Relaxed surfaces of Ba9Zn4N (I4/m)

Miller indices refer to the conventional cell with roughly a = 13.8 Å, c = 5.9 Å. A slab's termination, or an adsorbate's site, needn't be the most stable one. Unless it was free, the lattice is the bulk crystal's, which may come from another functional.

A (001) slab with N added as an adsorbate (27 Ba, 4 N and 12 Zn atoms), relaxed in RPBE with the first 28 atoms held:
43
Lattice="14.0842 0 0 0 14.0842 0 0 0 21.7317" pbc="T T F"
Ba 4.989 1.374 6.542
Ba 12.71 4.989 6.542
Ba 1.374 9.095 6.542
Ba 9.095 12.71 6.542
Ba 8.348 4.726 6.562
Ba 4.726 5.736 6.562
Ba 9.359 8.348 6.562
Ba 5.736 9.359 6.562
N 7.042 7.042 6.817
Ba 0 0 6.884
Zn 10.725 1.779 6.944
Zn 1.779 3.359 6.944
Zn 12.305 10.725 6.944
Zn 3.359 12.305 6.944
N 0 0 9.616
Ba 2.401 1.419 9.616
Ba 8.399 1.809 9.616
Ba 12.665 2.401 9.616
Zn 5.406 3.574 9.616
Zn 10.51 5.406 9.616
Ba 1.809 5.686 9.616
Ba 7.042 7.042 9.616
Ba 12.275 8.399 9.616
Zn 3.574 8.678 9.616
Zn 8.678 10.51 9.616
Ba 1.419 11.684 9.616
Ba 5.686 12.275 9.616
Ba 11.684 12.665 9.616
N 12.512 2.185 12.226
Zn 10.687 1.552 12.316
Zn 12.251 10.758 12.319
Zn 3.432 12.224 12.308
Zn 2.179 3.346 12.361
N 7.105 6.983 12.426
Ba 14.021 0.167 12.479
Ba 8.364 4.688 12.637
Ba 5.072 1.319 12.701
Ba 4.771 5.736 12.717
Ba 9.42 8.254 12.672
Ba 1.388 9.05 12.682
Ba 5.768 9.34 12.681
Ba 8.98 12.615 12.663
Ba 12.928 4.432 13.028

A (001) slab with N added as an adsorbate (27 Ba, 4 N and 12 Zn atoms), relaxed in RPBE with the first 28 atoms held:
43
Lattice="14.0842 0 0 0 14.0842 0 0 0 21.7317" pbc="T T F"
Ba 4.989 1.374 6.542
Ba 12.71 4.989 6.542
Ba 1.374 9.095 6.542
Ba 9.095 12.71 6.542
Ba 8.348 4.726 6.562
Ba 4.726 5.736 6.562
Ba 9.359 8.348 6.562
Ba 5.736 9.359 6.562
N 7.042 7.042 6.817
Ba 0 0 6.884
Zn 10.725 1.779 6.944
Zn 1.779 3.359 6.944
Zn 12.305 10.725 6.944
Zn 3.359 12.305 6.944
N 0 0 9.616
Ba 2.401 1.419 9.616
Ba 8.399 1.809 9.616
Ba 12.665 2.401 9.616
Zn 5.406 3.574 9.616
Zn 10.51 5.406 9.616
Ba 1.809 5.686 9.616
Ba 7.042 7.042 9.616
Ba 12.275 8.399 9.616
Zn 3.574 8.678 9.616
Zn 8.678 10.51 9.616
Ba 1.419 11.684 9.616
Ba 5.686 12.275 9.616
Ba 11.684 12.665 9.616
N 1.43 6.271 12.189
Zn 12.395 10.753 12.224
Zn 10.667 1.722 12.288
Zn 3.429 12.371 12.266
N 7.515 7.261 12.386
Ba 14.022 14.025 12.362
Zn 1.841 2.789 12.54
Ba 1.389 8.739 12.586
Ba 5.05 1.343 12.737
Ba 8.149 4.893 12.736
Ba 9.682 8.409 12.66
Ba 9.123 12.704 12.678
Ba 13.409 5.134 12.809
Ba 5.937 9.145 12.799
Ba 3.662 5.558 12.943

A (001) slab (27 Ba, 3 N and 12 Zn atoms), relaxed in RPBE with the first 28 atoms held:
42
Lattice="14.0842 0 0 0 14.0842 0 0 0 21.7317" pbc="T T F"
Ba 4.989 1.374 6.542
Ba 12.71 4.989 6.542
Ba 1.374 9.095 6.542
Ba 9.095 12.71 6.542
Ba 8.348 4.726 6.562
Ba 4.726 5.736 6.562
Ba 9.359 8.348 6.562
Ba 5.736 9.359 6.562
N 7.042 7.042 6.817
Ba 0 0 6.884
Zn 10.725 1.779 6.944
Zn 1.779 3.359 6.944
Zn 12.305 10.725 6.944
Zn 3.359 12.305 6.944
N 0 0 9.616
Ba 2.401 1.419 9.616
Ba 8.399 1.809 9.616
Ba 12.665 2.401 9.616
Zn 5.406 3.574 9.616
Zn 10.51 5.406 9.616
Ba 1.809 5.686 9.616
Ba 7.042 7.042 9.616
Ba 12.275 8.399 9.616
Zn 3.574 8.678 9.616
Zn 8.678 10.51 9.616
Ba 1.419 11.684 9.616
Ba 5.686 12.275 9.616
Ba 11.684 12.665 9.616
Zn 10.734 1.776 12.282
Zn 1.776 3.348 12.283
Zn 12.302 10.733 12.283
Zn 3.349 12.305 12.283
Ba 0 -0.001 12.352
N 7.039 7.04 12.423
Ba 4.994 1.367 12.685
Ba 8.348 4.725 12.669
Ba 12.715 4.997 12.684
Ba 4.724 5.734 12.671
Ba 9.357 8.35 12.668
Ba 1.366 9.089 12.685
Ba 5.732 9.356 12.671
Ba 9.087 12.714 12.684

A (321) slab (36 Ba, 4 N and 16 Zn atoms), relaxed in r2SCAN+rVV10 with the first 19 atoms held:
56
Lattice="10.0417 0 0 -4.0631 16.7383 0 0 0 28.2348" pbc="T T F"
Ba 3.256 12.637 11.908
Ba -0.578 3.902 11.994
Zn 5.979 6.253 12.033
Ba 5.925 9.759 12.198
N -1.625 10.017 13.117
Ba 0.866 10.276 14.035
Zn 0.812 13.782 14.2
Ba -2.673 16.133 14.239
Ba 3.536 7.397 14.325
Ba 2.392 3.189 14.54
Zn 0.413 6.125 14.524
Ba -2.438 12.258 14.692
Ba 6.837 4.588 14.844
Zn 8.816 1.652 14.859
Ba 5.693 0.38 15.058
Ba 7.839 8.383 15.144
Zn 4.354 10.733 15.183
Ba 4.3 14.24 15.349
N -3.251 14.498 16.267
Ba 0.691 7.257 7.959
Ba 1.372 11.391 8.136
Ba 2.211 15.954 8.081
Zn 4.053 5.147 8.421
Ba 6.216 12.361 8.382
Ba 1.091 3.435 8.502
Zn -0.671 14.011 8.632
Ba 4.899 8.374 8.74
Ba 7.607 5.276 8.92
Zn -1.945 9.427 8.879
Ba -3.194 16.212 9.022
Zn 8.137 1.852 9.309
N 0.116 5.474 9.639
Zn 2.264 9.451 10.79
Ba 5.064 2.848 10.953
Ba 2.478 5.982 11.063
Ba -1.044 11.689 11.163
Zn 1.858 1.615 11.501
Ba -0.144 15.511 11.511
Ba -0.878 7.813 11.615
Zn 6.428 13.931 11.592
Ba 8.467 0.021 11.914
Ba -0.733 14.87 17.299
Zn -1.315 10.718 17.411
Zn 3.127 1.639 17.453
Ba -0.315 3.891 17.546
Ba 1.915 11.835 17.456
Ba 9.943 0.138 17.551
Zn 7.213 6.211 17.695
Ba 0.499 7.788 17.87
Zn 2.729 15.201 17.903
Ba 5.38 9.045 18.014
Ba 4.079 4.852 18.088
Ba 6.221 13.101 18.307
N 9.291 2.023 19.233
Ba 6.872 1.718 19.336
Ba 1.131 1.971 20.639

A (130) slab (27 Ba, 3 N and 12 Zn atoms), relaxed in r2SCAN+rVV10:
42
Lattice="5.7132 0 0 2.8566 21.5261 0 0 0 28.1007" pbc="T T F"
Ba 5.713 15.003 7.747
Ba 2.857 8.849 8.249
Zn 5.713 6.838 8.717
Ba 2.857 4.762 8.765
Zn 5.713 11.35 8.835
N 5.713 16.878 9.321
Ba 5.713 1.119 9.359
Ba 2.857 17.14 9.459
Ba 5.713 19.479 9.611
Ba 2.857 12.461 10.444
Zn 2.857 2.132 11.121
Ba 5.713 9.073 11.179
Ba 5.713 5.069 11.52
Zn 2.857 7.159 11.491
Zn 2.857 19.841 11.614
Ba 5.713 16.019 11.748
Zn 2.857 14.477 13.014
Ba 5.713 1.756 13.219
Ba 5.713 20.605 13.532
Ba 5.713 12.561 13.937
Ba 2.857 4.305 14.05
N 5.713 4.305 14.05
Ba 2.857 17.575 14.164
Ba 2.857 9.532 14.568
Ba 5.713 6.854 14.881
Zn 5.713 15.659 15.087
Ba 2.857 14.117 16.353
Zn 5.713 10.295 16.487
Zn 2.857 1.451 16.61
Ba 5.713 3.541 16.581
Ba 2.857 21.063 16.922
Zn 2.857 6.479 16.98
Ba 5.713 17.676 17.656
Ba 2.857 10.658 18.49
Ba 5.713 12.997 18.642
Ba 5.713 7.491 18.742
N 2.857 13.259 18.78
Ba 2.857 3.848 19.335
Zn 2.857 18.787 19.266
Zn 5.713 1.772 19.383
Ba 5.713 21.287 19.852
Ba 2.857 15.133 20.354

A (130) slab (45 Ba, 5 N and 20 Zn atoms), relaxed in r2SCAN+rVV10:
70
Lattice="5.7132 0 0 2.8566 21.5261 0 0 0 36.7111" pbc="T T F"
Ba 5.713 14.288 7.804
Ba 2.857 8.135 8.228
Zn 5.713 10.644 8.68
Zn 5.713 6.159 8.851
Ba 5.713 18.765 8.876
Ba 2.857 4.105 9.005
N 5.713 16.34 9.163
Ba 2.857 16.255 9.458
Ba 5.713 0.517 10.118
Ba 2.857 11.862 10.177
Ba 5.713 8.525 11.132
Zn 2.857 6.653 11.496
Zn 2.857 18.889 11.451
Zn 2.857 2.024 11.7
Ba 5.713 16.129 11.801
Ba 5.713 4.643 11.855
Zn 2.857 14.318 12.413
Ba 5.713 12.463 13.208
Ba 5.713 20.32 13.17
Ba 5.713 1.627 13.953
Ba 2.857 9.24 14.058
Ba 2.857 4.217 14.449
Ba 2.857 17.224 14.434
N 5.713 4.135 14.542
Ba 5.713 6.757 15.144
Zn 5.713 15.397 15.513
Ba 2.857 13.392 15.749
Zn 5.713 10.316 15.809
Zn 2.857 1.056 16.038
Zn 2.857 6.849 17.028
Ba 2.857 20.81 17.016
Ba 5.713 3.525 17.12
Ba 5.713 17.974 17.735
Ba 2.857 10.293 17.893
N 2.857 12.916 18.356
Ba 5.713 12.916 18.356
Ba 2.857 15.538 18.818
Ba 5.713 7.858 18.976
Ba 2.857 0.78 19.591
Ba 2.857 5.022 19.695
Zn 2.857 18.982 19.684
Zn 5.713 3.249 20.674
Zn 5.713 15.516 20.902
Ba 2.857 12.439 20.962
Zn 5.713 10.434 21.198
Ba 5.713 19.074 21.567
N 2.857 0.171 22.169
Ba 5.713 0.088 22.262
Ba 2.857 8.607 22.277
Ba 2.857 16.591 22.653
Ba 2.857 2.678 22.758
Ba 5.713 5.511 23.541
Ba 5.713 13.368 23.503
Zn 2.857 11.514 24.298
Ba 5.713 9.702 24.911
Ba 5.713 21.189 24.856
Zn 5.713 2.281 25.012
Zn 2.857 19.179 25.215
Zn 2.857 6.942 25.26
Ba 5.713 17.306 25.579
Ba 2.857 13.969 26.535
Ba 2.857 3.788 26.593
Ba 2.857 9.576 27.253
N 5.713 9.491 27.549
Ba 5.713 0.2 27.706
Ba 5.713 7.066 27.835
Zn 5.713 19.672 27.86
Zn 5.713 15.187 28.031
Ba 2.857 17.696 28.483
Ba 5.713 11.544 28.907

A (310) slab (27 Ba, 3 N and 12 Zn atoms), relaxed in r2SCAN+rVV10 with the first 16 atoms held:
42
Lattice="5.7132 0 0 2.8566 21.5261 0 0 0 28.5202" pbc="T T F"
Ba 2.857 18.922 12.01
Ba 5.713 6.909 12.205
Ba 5.713 10.665 12.559
Ba 5.713 21.481 12.896
Zn 5.713 17.593 13.559
Zn 2.857 12.214 13.888
Ba 5.713 14.28 14.215
Ba 5.713 2.941 14.305
Ba 2.857 8.61 14.26
N 5.713 8.61 14.26
Zn 2.857 5.007 14.632
Zn 2.857 21.154 14.962
Ba 2.857 17.266 15.624
Ba 5.713 6.556 15.961
Ba 5.713 10.312 16.315
Ba 5.713 19.825 16.51
Ba 2.857 15.023 7.901
Ba 2.857 18.911 8.132
Ba 5.713 8.073 8.529
Zn 5.713 4.767 9.621
N 2.857 16.847 9.557
Ba 5.713 1.258 9.747
Zn 5.713 20.365 9.837
Ba 2.857 11.326 9.965
Ba 5.713 16.951 10.028
Zn 5.713 13.488 10.158
Zn 2.857 8.057 10.649
Ba 2.857 4.37 11.249
Ba 2.857 15.017 11.638
Ba 2.857 2.204 16.882
Ba 2.857 12.851 17.271
Zn 2.857 9.164 17.871
Zn 5.713 3.733 18.362
Ba 5.713 0.27 18.492
Ba 2.857 5.895 18.556
Zn 2.857 18.382 18.683
Ba 5.713 15.963 18.774
Zn 5.713 12.454 18.899
N 2.857 0.374 18.963
Ba 5.713 9.148 19.992
Ba 5.713 19.836 20.388
Ba 2.857 2.198 20.619

A (231) slab (72 Ba, 8 N and 32 Zn atoms), relaxed in r2SCAN+rVV10 with the first 46 atoms held:
112
Lattice="17.2244 0 0 -4.7376 19.5166 0 0 0 28.4004" pbc="T T F"
Ba 14.689 1.846 12.019
Ba 12.321 11.604 12.019
Ba 0.974 4.423 12.349
Ba -1.395 14.181 12.349
Ba 7.443 1.862 12.557
Zn 7.821 5.543 12.6
N 4.738 8.975 12.625
Ba 5.074 11.62 12.557
Zn 5.452 15.301 12.6
N 2.369 18.733 12.625
Zn 4.023 2.648 12.651
Ba 4.401 6.329 12.693
Zn 1.654 12.407 12.651
Ba 2.032 16.088 12.693
Ba 10.87 3.768 12.901
Ba 8.501 13.526 12.901
Ba 14.379 6.345 13.232
Ba 12.01 16.103 13.232
Zn 0.474 7.515 13.614
Ba 10.928 8.21 13.551
Zn -1.895 17.273 13.614
Ba 8.559 17.969 13.551
Ba 7.106 8.713 14.2
Ba 4.738 18.472 14.2
Zn 16.107 0.154 14.786
Ba 3.285 9.216 14.85
Zn 13.738 9.912 14.786
Ba 0.916 18.975 14.85
Ba 2.203 1.324 15.169
Ba -0.166 11.082 15.169
Ba 5.712 3.9 15.499
Ba 3.343 13.659 15.499
Ba 12.181 1.339 15.708
Zn 12.559 5.02 15.75
Ba 9.812 11.098 15.708
Zn 10.19 14.779 15.75
Zn 8.76 2.126 15.801
Ba 9.138 5.807 15.843
N 9.475 8.452 15.775
Zn 6.392 11.884 15.801
Ba 6.77 15.565 15.843
N 7.106 18.21 15.775
Ba 15.607 3.246 16.051
Ba 13.238 13.004 16.051
Ba 1.892 5.822 16.382
Ba -0.477 15.581 16.382
Ba 12.463 19.481 8.023
Ba 13.025 10.243 8.29
Ba 13.346 0.63 8.714
Ba -0.213 7.369 8.808
Ba 0.319 11.835 8.825
Ba 9.698 2.569 8.866
Ba 7.869 11.932 8.887
Ba -2.188 16.863 8.874
Ba 2.88 2.154 9.081
Zn 4.41 11.141 9.051
Zn 6.479 1.442 9.196
Ba 13.567 4.962 9.211
Ba 11.269 14.92 9.191
N -2.709 19.291 9.367
Zn 16.473 2.996 9.59
N 0.062 9.574 9.691
Zn -3.04 13.113 9.708
Ba 6.069 4.496 9.84
Ba 3.785 14.143 9.793
Zn 2.911 5.877 9.885
Zn 0.701 15.557 9.903
Ba 9.822 7.15 10.027
Ba 7.424 16.57 10.155
Ba 6.053 8.633 10.449
Ba 3.691 18.45 10.362
Zn 10.49 17.93 10.547
Zn 13.014 7.945 10.645
Ba 2.305 9.267 11.04
Ba -0.029 18.978 11.199
Zn 11.326 0.682 11.42
Ba -1.481 9.784 11.651
Zn 8.905 10.316 11.679
Ba -3.844 19.462 11.692
Ba -1.536 7.723 16.708
Zn 2.939 16.869 16.721
Ba -3.899 17.401 16.749
Zn 5.255 6.987 16.981
Ba 11.872 8.207 17.201
Ba 9.539 17.918 17.361
Zn -1.17 19.24 17.755
Zn 1.353 9.255 17.853
Ba 8.153 8.735 18.039
Ba 5.791 18.552 17.951
Ba 4.42 10.615 18.245
Ba 6.76 0.519 18.373
Zn 13.67 1.791 18.515
Zn 11.143 11.628 18.497
Ba 10.512 3.172 18.561
Ba 8.059 13.042 18.607
Zn -2.341 14.072 18.693
N 11.782 17.611 18.71
Zn 0.109 4.673 18.81
N 14.553 7.894 19.034
Ba 3.014 2.707 19.19
Zn 10.103 6.227 19.205
Ba 0.575 12.265 19.21
Ba 13.702 5.515 19.32
Zn 7.434 16.045 19.35
Ba 6.883 5.099 19.534
Ba 14.032 10.322 19.526
Ba 3.975 15.253 19.513
Ba 16.794 0.3 19.592
Ba 11.525 15.35 19.575
Ba 3.236 7.039 19.687
Ba -1.181 16.942 20.111
Ba -0.62 7.704 20.377

A (231) slab (36 Ba, 4 N and 16 Zn atoms), relaxed in r2SCAN+rVV10 with the first 27 atoms held:
56
Lattice="10.0417 0 0 4.0631 16.7383 0 0 0 29.6992" pbc="T T F"
Ba 9.464 4.182 12.349
Zn 11.254 14.505 12.286
Ba 6.837 1.268 12.668
Ba 5.161 5.286 12.999
Ba 9.176 10.969 13.207
Zn 5.688 12.204 13.249
Zn 7.605 7.83 13.3
Ba 4.117 9.066 13.342
N 11.667 10.017 13.275
Ba 8.131 14.748 13.551
Ba 2.392 2.028 13.881
Ba 13.87 15.852 14.2
Zn 2.038 5.53 14.263
Ba 12.48 12.258 14.85
Zn 8.816 2.247 15.436
Ba 11.089 8.663 15.499
Ba 8.462 5.749 15.818
Ba 6.786 9.767 16.149
N 13.292 14.498 16.425
Ba 10.801 15.449 16.357
Zn 7.313 16.685 16.399
Zn 9.23 12.311 16.45
Ba 5.742 13.547 16.492
Ba 5.693 2.491 16.701
Ba 4.017 6.509 17.031
Ba 1.39 3.595 17.35
Zn 3.664 10.01 17.413
Ba 10.84 7.199 8.116
Ba 9.154 3.211 8.71
Ba 9.3 13.475 9.586
N 9.98 5.417 9.704
Ba 3.722 0.906 9.815
Zn 9.382 9.874 9.803
Ba 7.458 6.575 9.906
Ba 2.501 4.611 10.167
Zn 6.005 3.488 10.4
Zn 3.878 7.721 10.373
Ba 6.316 10.404 10.362
Ba 4.56 14.669 10.63
Ba 12.235 11.135 11.027
Zn 0.674 1.296 11.184
Ba 10.768 7.731 11.948
Ba 0.022 0.075 17.795
Zn 10.295 6.574 18.383
Ba 12.712 13.232 18.565
Ba 10.279 9.947 19.015
Zn 6.673 0.344 19.253
Zn 4.931 4.184 19.293
Ba 8.642 14.261 19.341
Ba 7.165 6.902 19.657
Zn 5.501 14.408 19.849
N 0.423 1.508 20.014
Ba 8.645 3.185 20.03
Ba 2.927 1.282 20.201
Ba 5.65 11.018 20.168
Ba 13.553 16.551 21.517

A (411) slab (72 Ba, 8 N and 32 Zn atoms), relaxed in r2SCAN+rVV10 with the first 50 atoms held:
112
Lattice="14.7645 0 0 -5.9215 25.0879 0 0 0 27.2353" pbc="T T F"
Ba 10.18 0.833 11.585
Zn -0.833 6.308 11.628
Ba 7.22 13.377 11.585
Zn -3.794 18.852 11.628
Ba 5.403 6.668 11.957
Ba 2.015 8.325 12.013
Zn 5.798 10.156 11.961
Ba 2.443 19.212 11.957
Ba -0.946 20.868 12.013
Zn 2.837 22.7 11.961
Ba 2.211 4.425 12.188
Ba -0.75 16.969 12.188
Ba 2.407 0.525 12.364
Ba 13.783 2.182 12.42
Zn 10.427 11.238 12.416
Ba -0.554 13.069 12.364
Ba 10.822 14.726 12.42
Zn 7.466 23.782 12.416
Zn 5.255 2.542 12.749
Zn 2.294 15.086 12.749
Ba 9.006 8.017 12.791
Ba 6.045 20.561 12.791
Ba -1.63 9.377 13.202
Ba -4.591 21.921 13.202
N 3.316 6.637 13.618
N 0.355 19.181 13.618
Ba 8.263 3.898 14.033
Ba 5.302 16.442 14.033
Ba 12.391 5.258 14.444
Ba 9.43 17.802 14.444
Zn 1.378 10.733 14.486
Zn -1.583 23.277 14.486
Zn 10.97 2.037 14.82
Ba 7.614 11.093 14.816
Zn 8.009 14.581 14.82
Ba 4.653 23.637 14.816
Ba 7.186 0.206 14.872
Ba 4.225 12.75 14.872
Ba 4.421 8.85 15.047
Ba 1.461 21.394 15.047
Ba 4.618 4.95 15.223
Ba 1.657 17.494 15.223
Zn 0.834 3.119 15.274
Ba 1.229 6.607 15.279
Zn -2.127 15.663 15.274
Ba -1.732 19.151 15.279
Zn 7.465 6.967 15.608
Zn 4.505 19.511 15.608
Ba 11.216 12.442 15.65
Ba 8.256 24.986 15.65
Ba -1.902 20.545 8.344
Ba 0.973 7.951 8.374
Ba 5.256 8.388 8.567
Ba 2.337 21.038 8.637
Ba 3.213 2.013 9.017
Ba 0.318 14.765 9.024
Ba -0.017 3.865 9.051
Ba -3.02 16.491 9.064
Zn 12.187 1.677 9.312
Zn 3.356 5.683 9.337
Ba -2.764 12.531 9.332
Zn 9.157 14.22 9.279
Zn 0.435 18.312 9.345
Ba 8.945 20.89 9.617
Ba -5.791 24.778 9.563
Ba 12.013 8.425 9.68
Ba 8.392 10.494 9.723
Ba 6.771 3.887 9.781
Zn 8.282 7.057 9.783
Ba 3.892 16.385 9.817
Zn 5.283 19.482 9.807
Ba 5.629 22.947 9.77
Zn -2.822 23.193 10.121
Zn -0.067 10.554 10.204
Ba 10.923 4.857 10.376
N -1.76 14.661 10.413
N 1.175 2.016 10.453
Ba 7.944 17.305 10.552
Ba 3.138 11.948 11.023
N 7.823 22.545 10.974
Ba 0.21 24.522 11.07
Ba 3.462 1.296 16.165
Ba 0.533 13.871 16.213
N 10.613 3.273 16.262
Ba 10.491 8.514 16.684
N 5.432 11.158 16.822
N 2.496 23.803 16.782
Ba 7.513 20.962 16.86
Zn 3.739 15.264 17.032
Zn 6.493 2.625 17.114
Zn 13.153 6.336 17.428
Ba -0.22 9.434 17.418
Ba 12.807 2.872 17.465
Ba 10.044 15.325 17.513
Zn 10.154 18.761 17.452
Ba -3.099 21.932 17.454
Ba 9.491 4.929 17.618
Ba 6.423 17.394 17.556
Ba 9.463 1.04 17.672
Zn 3.237 7.507 17.891
Ba 6.436 13.288 17.903
Zn 0.315 20.136 17.899
Zn 6.249 24.141 17.923
Zn 9.279 11.599 17.957
Ba 6.692 9.327 18.172
Ba 3.353 11.054 18.212
Ba 3.688 21.953 18.185
Ba 0.458 23.806 18.219
Ba 1.334 4.781 18.598
Ba -1.585 17.43 18.668
Ba 5.573 5.273 18.891
Ba 2.699 17.868 18.862

A (211) slab (54 Ba, 6 N and 24 Zn atoms), relaxed in r2SCAN+rVV10 with the first 30 atoms held:
84
Lattice="12.8886 0 0 3.7988 19.7208 0 0 0 28.2986" pbc="T T F"
Ba 9.048 0.5 12.066
Ba 10.948 10.361 12.066
Zn 2.854 6.367 12.496
Zn 4.754 16.227 12.496
Ba 0 0 12.593
Ba 1.899 9.86 12.593
Zn 11.934 3.493 12.689
Zn 13.833 13.354 12.689
Ba 5.74 9.36 13.119
Ba 7.639 19.22 13.119
Ba 2.349 2.912 13.722
Ba 4.249 12.773 13.722
Ba 5.662 4.993 14.158
Ba 7.562 14.853 14.158
Zn 6.331 1.684 14.282
Zn 8.23 11.544 14.282
Ba 9.086 7.695 14.355
Ba 10.985 17.556 14.355
N 1.899 0.462 14.676
N 3.799 10.322 14.676
Ba 9.501 3.089 14.997
Ba 11.4 12.949 14.997
Zn 12.256 9.1 15.07
Zn 14.155 18.96 15.07
Ba 12.924 5.791 15.194
Ba 14.824 15.652 15.194
Ba 3.349 7.872 15.629
Ba 5.248 17.732 15.629
Ba 12.847 1.424 16.232
Ba 14.746 11.284 16.232
Ba 4.966 0.333 8.003
Ba 10.676 8.807 8.61
Ba 12.793 18.491 8.566
Ba 1.674 8.29 8.775
Ba 3.797 18.168 8.847
Zn 12.052 5.477 8.853
Zn 13.955 15.262 8.944
Zn 7.978 1.993 9.027
Zn 10.234 12.316 9.174
Ba 11.447 1.9 9.386
Ba 13.47 11.796 9.458
Ba 2.058 3.947 9.954
Ba 5.384 6.942 10.138
N 12.692 9.285 10.091
Ba 3.907 13.885 10.074
N 14.752 19.163 10.127
Zn 2.509 0.589 10.242
Ba 7.37 16.648 10.25
Zn 4.136 10.473 10.308
Ba 7.462 11.719 10.737
Ba 9.146 4.869 10.914
Zn 10.223 18.414 10.889
Ba 11.11 14.954 11.014
Ba 5.638 2.212 11.177
Zn 8.424 8.206 11.183
Ba 12.499 6.919 11.622
Ba 14.477 16.808 11.671
Ba 3.829 0.973 16.72
Zn 8.46 17.039 16.773
Zn 2.89 4.619 16.867
Zn 6.768 7.243 16.914
Ba 5.698 10.609 16.87
Ba 9.582 10.184 17.044
Zn 4.685 14.156 17.157
Ba 7.648 0.423 17.367
Ba 8.13 13.47 18.116
Zn 10.418 2.499 18.198
Ba 9.705 5.853 18.211
Zn 11.929 12.381 18.178
Ba 11.243 15.843 18.325
Ba 6.024 3.816 18.377
N 5.704 1.426 18.55
Ba 14.913 18.669 18.73
Ba 12.907 8.894 18.768
Zn 1.397 0.157 18.943
N 7.326 11.208 18.966
Zn 3.003 10.366 19.067
Ba 14.907 13.782 19.264
Ba 5.83 16.626 19.29
Ba 0.841 3.651 19.398
Ba 4.091 7.262 19.388
Ba 8.095 9.368 20.302
Ba 4.836 0.29 20.383
Ba 5.549 12.06 20.467

A (121) slab (54 Ba, 6 N and 24 Zn atoms), relaxed in r2SCAN+rVV10 with the first 30 atoms held:
84
Lattice="12.8886 0 0 -3.7988 19.7208 0 0 0 28.2986" pbc="T T F"
Ba 1.899 8.937 12.066
Ba 0 18.797 12.066
Ba 5.74 8.261 12.332
Ba 3.84 18.121 12.332
Ba 0.036 4.15 12.705
Ba 9.086 6.23 12.748
Ba -1.864 14.01 12.705
Ba 7.187 16.091 12.748
Zn 2.844 2.202 13.63
Zn 0.944 12.063 13.63
Ba 3.349 5.852 13.978
Zn -0.633 7.201 13.99
Ba 1.449 15.712 13.978
Zn -2.532 17.061 13.99
N 3.799 8.475 14.149
N 1.899 18.336 14.149
Ba 6.148 1.239 14.321
Zn 8.23 9.75 14.309
Ba 4.249 11.099 14.321
Zn 6.331 19.61 14.309
Zn 6.653 4.888 14.669
Zn 4.754 14.748 14.669
Ba 0.411 0.86 15.55
Ba 9.461 2.94 15.594
Ba -1.488 10.72 15.55
Ba 7.562 12.801 15.594
Ba 1.858 8.69 15.967
Ba -0.042 18.55 15.967
Ba 5.698 8.014 16.232
Ba 3.799 17.874 16.232
Ba 12.512 0.115 8.03
Ba 1.922 9.348 8.143
Ba -0.029 19.317 8.095
Ba 8.976 4.45 8.494
Ba 7.16 14.764 8.469
Ba 5.437 7.33 8.634
Ba 3.853 17.868 8.575
Ba -0.408 6.827 9.548
N -2.085 19.401 9.475
Ba -2.243 16.67 9.587
Zn 11.854 3.152 9.743
Zn 9.927 13.142 9.8
Zn 8.526 7.626 9.924
N 0.278 9.425 9.898
Ba 2.301 2.488 9.959
Ba 0.436 12.135 9.957
Zn 6.856 17.73 9.959
Zn 6.163 0.811 10.328
Zn 4.283 10.63 10.309
Zn 1.303 16.184 10.386
Zn 2.958 5.994 10.563
Ba 7.492 11.486 11.282
Ba 3.817 13.861 11.334
Ba 9.492 1.598 11.367
Ba 5.704 3.92 11.422
Ba 10.962 9.659 11.414
Ba -3.737 19.465 11.759
Ba 9.435 7.346 16.54
Ba 3.793 3.171 16.877
Ba 0.005 5.492 16.932
Ba 7.625 17.152 16.885
Ba 1.881 12.95 16.965
Ba -1.794 15.325 17.017
Zn 6.539 1.096 17.736
Zn 4.395 10.627 17.912
Zn 3.334 6.279 17.97
Zn 1.416 16.181 17.989
Ba 7.196 4.603 18.34
Zn -1.158 9.081 18.34
Ba 5.262 14.676 18.341
N 5.421 17.386 18.4
Zn -2.828 19.185 18.375
Zn 8.659 13.669 18.499
Zn 10.531 3.939 18.556
Ba 7.941 10.141 18.711
Ba 9.905 0.263 18.751
N 7.783 7.41 18.824
Ba 1.845 8.944 19.724
Ba 0.261 19.481 19.665
Ba 0.521 2.64 19.804
Ba -1.462 12.047 19.829
Ba 5.728 7.494 20.204
Ba 3.776 17.463 20.156
Ba 9.874 6.975 20.268

A (112) slab (36 Ba, 4 N and 16 Zn atoms), relaxed in r2SCAN+rVV10 with the first 20 atoms held:
56
Lattice="10.0417 0 0 0 19.2536 0 0 0 26.5962" pbc="T T F"
Zn 8.003 13.017 11.565
Ba 8.651 16.655 11.757
N 9.229 0 11.929
Ba 9.229 9.627 11.929
Ba 9.807 2.599 12.1
Zn 0.413 6.237 12.293
Ba 1.579 14.162 12.639
Ba 1.679 18.651 12.668
Zn 2.437 10.905 12.893
Ba 3.536 7.132 13.219
Ba 4.068 2.495 13.377
Zn 5.167 17.975 13.703
Ba 5.925 10.229 13.928
Ba 6.024 14.718 13.958
Zn 7.191 3.39 14.304
Ba 7.839 7.028 14.496
Ba 8.416 0 14.667
N 8.416 9.627 14.667
Ba 8.994 12.225 14.839
Zn 9.642 15.864 15.031
Ba 5.868 1.926 7.86
Ba 7.593 10.152 8.409
Ba 7.697 14.785 8.503
Zn 6.982 18.037 8.819
Ba 9.273 7.01 8.979
Zn 8.766 3.384 9.161
Ba 0.66 12.077 9.177
Ba 0.04 0.033 9.275
N 9.885 9.538 9.275
Ba 2.444 8.878 9.746
Zn 0.88 15.679 9.709
Ba 2.29 4.342 9.794
Ba 4.154 16.872 10.232
Zn 3.414 1.242 10.317
Ba 4.866 12.185 10.853
Zn 6.006 8.439 11.005
Ba 6.592 5.044 11.182
Ba 6.727 0.666 11.414
Ba 0.876 8.96 15.182
Ba 1.011 4.582 15.414
Zn 1.598 1.188 15.591
Ba 2.738 16.696 15.743
Zn 4.189 8.385 16.279
Ba 3.45 12.008 16.364
Ba 5.159 0.749 16.85
Ba 5.313 5.285 16.803
Zn 6.723 13.201 16.888
N 7.761 0.089 17.321
Ba 7.564 9.594 17.321
Zn 8.879 6.242 17.435
Ba 6.944 16.803 17.419
Ba 8.372 2.617 17.617
Zn 0.621 10.843 17.778
Ba 9.949 14.096 18.093
Ba 0.01 18.729 18.187
Ba 1.736 7.701 18.736
